Relaxed structures: F-43m GaSb(110) on Pnma NaMgF3(001)

3 cells of GaSb(110) on 2 of NaMgF3(001), with [1-1-2] along [010]; the film is strained by +2.9% and +0.9% in the plane and −0.8% along its normal. The learned potential PET-MAD placed the film on the substrate, for up to three pairs of terminations. DFT then relaxed up to 6 Å on each side of the interface, with the rest of the substrate held and the rest of the film rigid, and the same atoms of each slab alone.

The interface (84 F, 33 Ga, 28 Mg, 28 Na and 33 Sb atoms), relaxed in r2SCAN+rVV10:
206
Lattice="0 7.5526 0 -10.8842 0 0 0 0 56" pbc="T T F"
F -9.163 0.077 7.3
F -3.721 0.077 7.3
F -9.162 3.705 7.303
F -3.72 3.705 7.303
F -5.717 5.665 7.627
F -0.275 5.665 7.627
Na -8.128 5.667 7.805
Na -2.686 5.667 7.805
Na -8.111 1.891 8.072
Na -2.669 1.891 8.072
F -5.741 1.89 8.22
F -0.299 1.89 8.22
Mg -10.791 3.841 8.253
Mg -5.349 3.841 8.253
Mg -10.791 7.49 8.252
Mg -5.349 7.49 8.252
F -7.078 4.049 9.21
F -1.635 4.049 9.21
F -7.075 7.284 9.211
F -1.633 7.284 9.211
F -9.896 4.088 9.922
F -4.454 4.088 9.922
F -9.895 7.242 9.921
F -4.453 7.242 9.921
F -8.382 1.889 10.326
F -2.94 1.889 10.326
Mg -8.184 0.003 10.841
Mg -2.741 0.003 10.841
Mg -8.184 3.776 10.841
Mg -2.742 3.776 10.841
Na -5.766 5.665 10.843
Na -0.324 5.665 10.843
Na -10.639 1.887 10.917
Na -5.197 1.887 10.917
F -8.003 5.666 11.329
F -2.561 5.666 11.329
F -6.567 0.378 11.919
F -1.125 0.378 11.919
F -6.567 3.399 11.918
F -1.125 3.399 11.918
F -9.264 0.381 12.464
F -3.822 0.381 12.464
F -9.264 3.396 12.464
F -3.822 3.396 12.464
F -10.711 5.664 13.004
F -5.269 5.664 13.004
Na -7.867 1.888 13.438
Na -2.425 1.888 13.438
Mg -5.442 0 13.512
Mg 0 0 13.512
Mg -5.442 3.776 13.512
Mg 0 3.776 13.512
Na -8.459 5.664 13.587
Na -3.017 5.664 13.587
F -5.615 1.888 14.022
F -0.173 1.888 14.022
F -7.062 4.157 14.561
F -1.62 4.157 14.561
F -7.062 7.172 14.561
F -1.62 7.172 14.561
F -9.783 4.157 15.098
F -4.341 4.157 15.098
F -9.783 7.172 15.098
F -4.341 7.172 15.098
F -8.336 1.888 15.638
F -2.894 1.888 15.638
Mg -8.163 0 16.147
Mg -2.721 0 16.147
Mg -8.163 3.776 16.147
Mg -2.721 3.776 16.147
Na -5.738 5.664 16.073
Na -0.296 5.664 16.073
Na -10.588 1.888 16.221
Na -5.146 1.888 16.221
F -7.99 5.664 16.656
F -2.548 5.664 16.656
F -6.543 0.381 17.195
F -1.101 0.381 17.195
F -6.543 3.396 17.195
F -1.101 3.396 17.195
F -9.264 0.381 17.733
F -3.822 0.381 17.733
F -9.264 3.396 17.733
F -3.822 3.396 17.733
F -10.711 5.664 18.272
F -5.269 5.664 18.272
Na -7.867 1.888 18.707
Na -2.425 1.888 18.707
Mg -5.442 0 18.781
Mg 0 0 18.781
Mg -5.442 3.776 18.781
Mg 0 3.776 18.781
Na -8.459 5.664 18.855
Na -3.017 5.664 18.855
F -5.615 1.888 19.29
F -0.173 1.888 19.29
F -1.632 4.154 19.812
F -7.086 7.169 19.802
F -1.632 7.193 19.841
F -7.047 4.156 19.857
F -4.346 4.138 20.401
F -9.767 4.159 20.37
F -9.795 7.197 20.396
F -4.341 7.166 20.381
F -8.287 1.895 20.923
F -2.917 1.894 20.962
Mg -8.152 0.013 21.432
Mg -2.743 0.007 21.447
Mg -2.685 3.782 21.42
Na -0.256 5.648 21.391
Na -5.728 5.68 21.382
Na -10.551 1.862 21.52
Na -5.186 1.988 21.469
Mg -8.155 3.778 21.45
F -7.997 5.678 21.947
F -2.548 5.668 21.918
F -6.425 0.312 22.308
F -1.022 3.421 22.411
F -1.109 0.337 22.486
F -6.489 3.592 22.526
F -9.204 3.354 23.029
F -9.244 0.327 23.068
F -3.797 0.393 23.136
F -3.774 3.457 23.076
F -10.601 5.659 23.631
F -5.126 5.705 23.796
Mg -5.55 0.09 23.99
Na -2.304 2.007 23.981
Mg -10.829 3.753 24.116
Mg -5.382 3.786 24.076
Na -2.836 5.603 24.108
Mg -0.052 7.512 24.072
Na -8.371 5.715 24.159
F -0.053 1.828 24.494
Na -8.325 1.731 24.638
F -5.668 1.958 24.556
F -1.591 4.095 24.95
F -7.108 7.313 24.983
F -1.694 7.126 25.151
F -9.401 3.889 25.535
Sb -6.334 4.426 26.904
Sb -2.808 2.059 26.991
Sb -9.857 7.083 26.951
Ga -1.593 7.284 27.219
Ga -8.98 4.612 27.297
Ga -5.317 2.131 27.648
Ga -5.407 5.628 29.102
Sb -2.736 5.689 29.063
Ga -9.132 0.644 29.197
Sb -10.058 3.136 29.184
Ga -1.864 3.187 29.161
Sb -6.473 0.511 29.277
Ga -5.443 1.899 31.315
Sb -2.757 1.903 31.294
Ga -9.092 4.423 31.293
Sb -6.385 4.402 31.262
Sb -10.056 6.919 31.309
Ga -1.867 6.93 31.261
Ga -9.094 0.64 33.427
Sb -6.396 0.629 33.427
Sb -10.024 3.146 33.427
Ga -1.838 3.158 33.427
Ga -5.466 5.675 33.427
Sb -2.768 5.664 33.427
Ga -5.466 1.899 35.569
Sb -2.768 1.887 35.57
Ga -9.094 4.416 35.569
Sb -6.396 4.405 35.57
Sb -10.024 6.922 35.57
Ga -1.838 6.934 35.569
Ga -9.094 0.64 37.712
Sb -6.396 0.629 37.713
Sb -10.024 3.146 37.713
Ga -1.838 3.158 37.712
Ga -5.466 5.675 37.712
Sb -2.768 5.664 37.713
Ga -5.466 1.899 39.855
Sb -2.768 1.887 39.856
Ga -9.094 4.416 39.855
Sb -6.396 4.405 39.856
Sb -10.024 6.922 39.856
Ga -1.838 6.934 39.855
Ga -9.094 0.64 41.998
Sb -6.396 0.629 41.999
Sb -10.024 3.146 41.999
Ga -1.838 3.158 41.998
Ga -5.466 5.675 41.998
Sb -2.768 5.664 41.999
Ga -5.452 1.906 44.133
Ga -9.08 4.423 44.133
Ga -1.824 6.941 44.133
Sb -2.749 1.906 44.157
Sb -6.377 4.423 44.157
Sb -10.005 6.941 44.157
Sb -6.405 0.609 46.261
Sb -10.033 3.126 46.261
Sb -2.777 5.644 46.261
Ga -9.103 0.618 46.366
Ga -1.847 3.136 46.366
Ga -5.475 5.653 46.366
Ga -5.207 2.267 47.908
Ga -8.835 4.785 47.908
Ga -1.579 7.302 47.908
Sb -2.666 2.048 48.663
Sb -6.294 4.565 48.663
Sb -9.922 7.083 48.663

The strained slab of F-43m GaSb(110) alone (33 Ga and 33 Sb atoms), relaxed in r2SCAN+rVV10:
66
Lattice="0 7.5526 0 -10.8842 0 0 0 0 35.84" pbc="T T F"
Sb -2.649 2.078 6.99
Sb -6.277 4.596 6.991
Sb -9.906 7.113 6.991
Ga -5.192 2.298 7.736
Ga -8.82 4.816 7.736
Ga -1.564 7.334 7.736
Ga -9.087 0.644 9.29
Ga -1.831 3.161 9.291
Ga -5.459 5.678 9.291
Sb -6.393 0.634 9.376
Sb -10.021 3.152 9.376
Sb -2.765 5.669 9.376
Ga -5.439 1.937 11.506
Sb -2.739 1.934 11.48
Ga -9.067 4.455 11.506
Sb -6.367 4.451 11.48
Sb -9.995 6.969 11.479
Ga -1.811 6.972 11.506
Ga -9.074 0.673 13.634
Sb -6.376 0.661 13.635
Sb -10.004 3.179 13.635
Ga -1.818 3.19 13.634
Ga -5.446 5.708 13.634
Sb -2.748 5.696 13.635
Ga -5.446 1.931 15.777
Sb -2.748 1.92 15.778
Ga -9.074 4.449 15.777
Sb -6.376 4.437 15.778
Sb -10.004 6.955 15.778
Ga -1.818 6.966 15.777
Ga -9.074 0.673 17.92
Sb -6.376 0.661 17.921
Sb -10.004 3.179 17.921
Ga -1.818 3.19 17.92
Ga -5.446 5.708 17.92
Sb -2.748 5.696 17.921
Ga -5.446 1.931 20.063
Sb -2.748 1.92 20.064
Ga -9.074 4.449 20.063
Sb -6.376 4.437 20.064
Sb -10.004 6.955 20.064
Ga -1.818 6.966 20.063
Ga -9.074 0.673 22.206
Sb -6.376 0.661 22.206
Sb -10.004 3.179 22.206
Ga -1.818 3.19 22.206
Ga -5.446 5.708 22.206
Sb -2.748 5.696 22.206
Ga -5.432 1.938 24.34
Ga -9.06 4.456 24.34
Ga -1.804 6.973 24.34
Sb -2.729 1.938 24.365
Sb -6.357 4.456 24.365
Sb -9.986 6.973 24.365
Sb -6.385 0.641 26.469
Sb -10.014 3.159 26.469
Sb -2.757 5.676 26.469
Ga -9.083 0.651 26.574
Ga -1.827 3.168 26.574
Ga -5.455 5.686 26.574
Ga -5.187 2.3 28.115
Ga -8.815 4.817 28.115
Ga -1.559 7.335 28.115
Sb -2.646 2.08 28.871
Sb -6.274 4.598 28.871
Sb -9.902 7.115 28.871
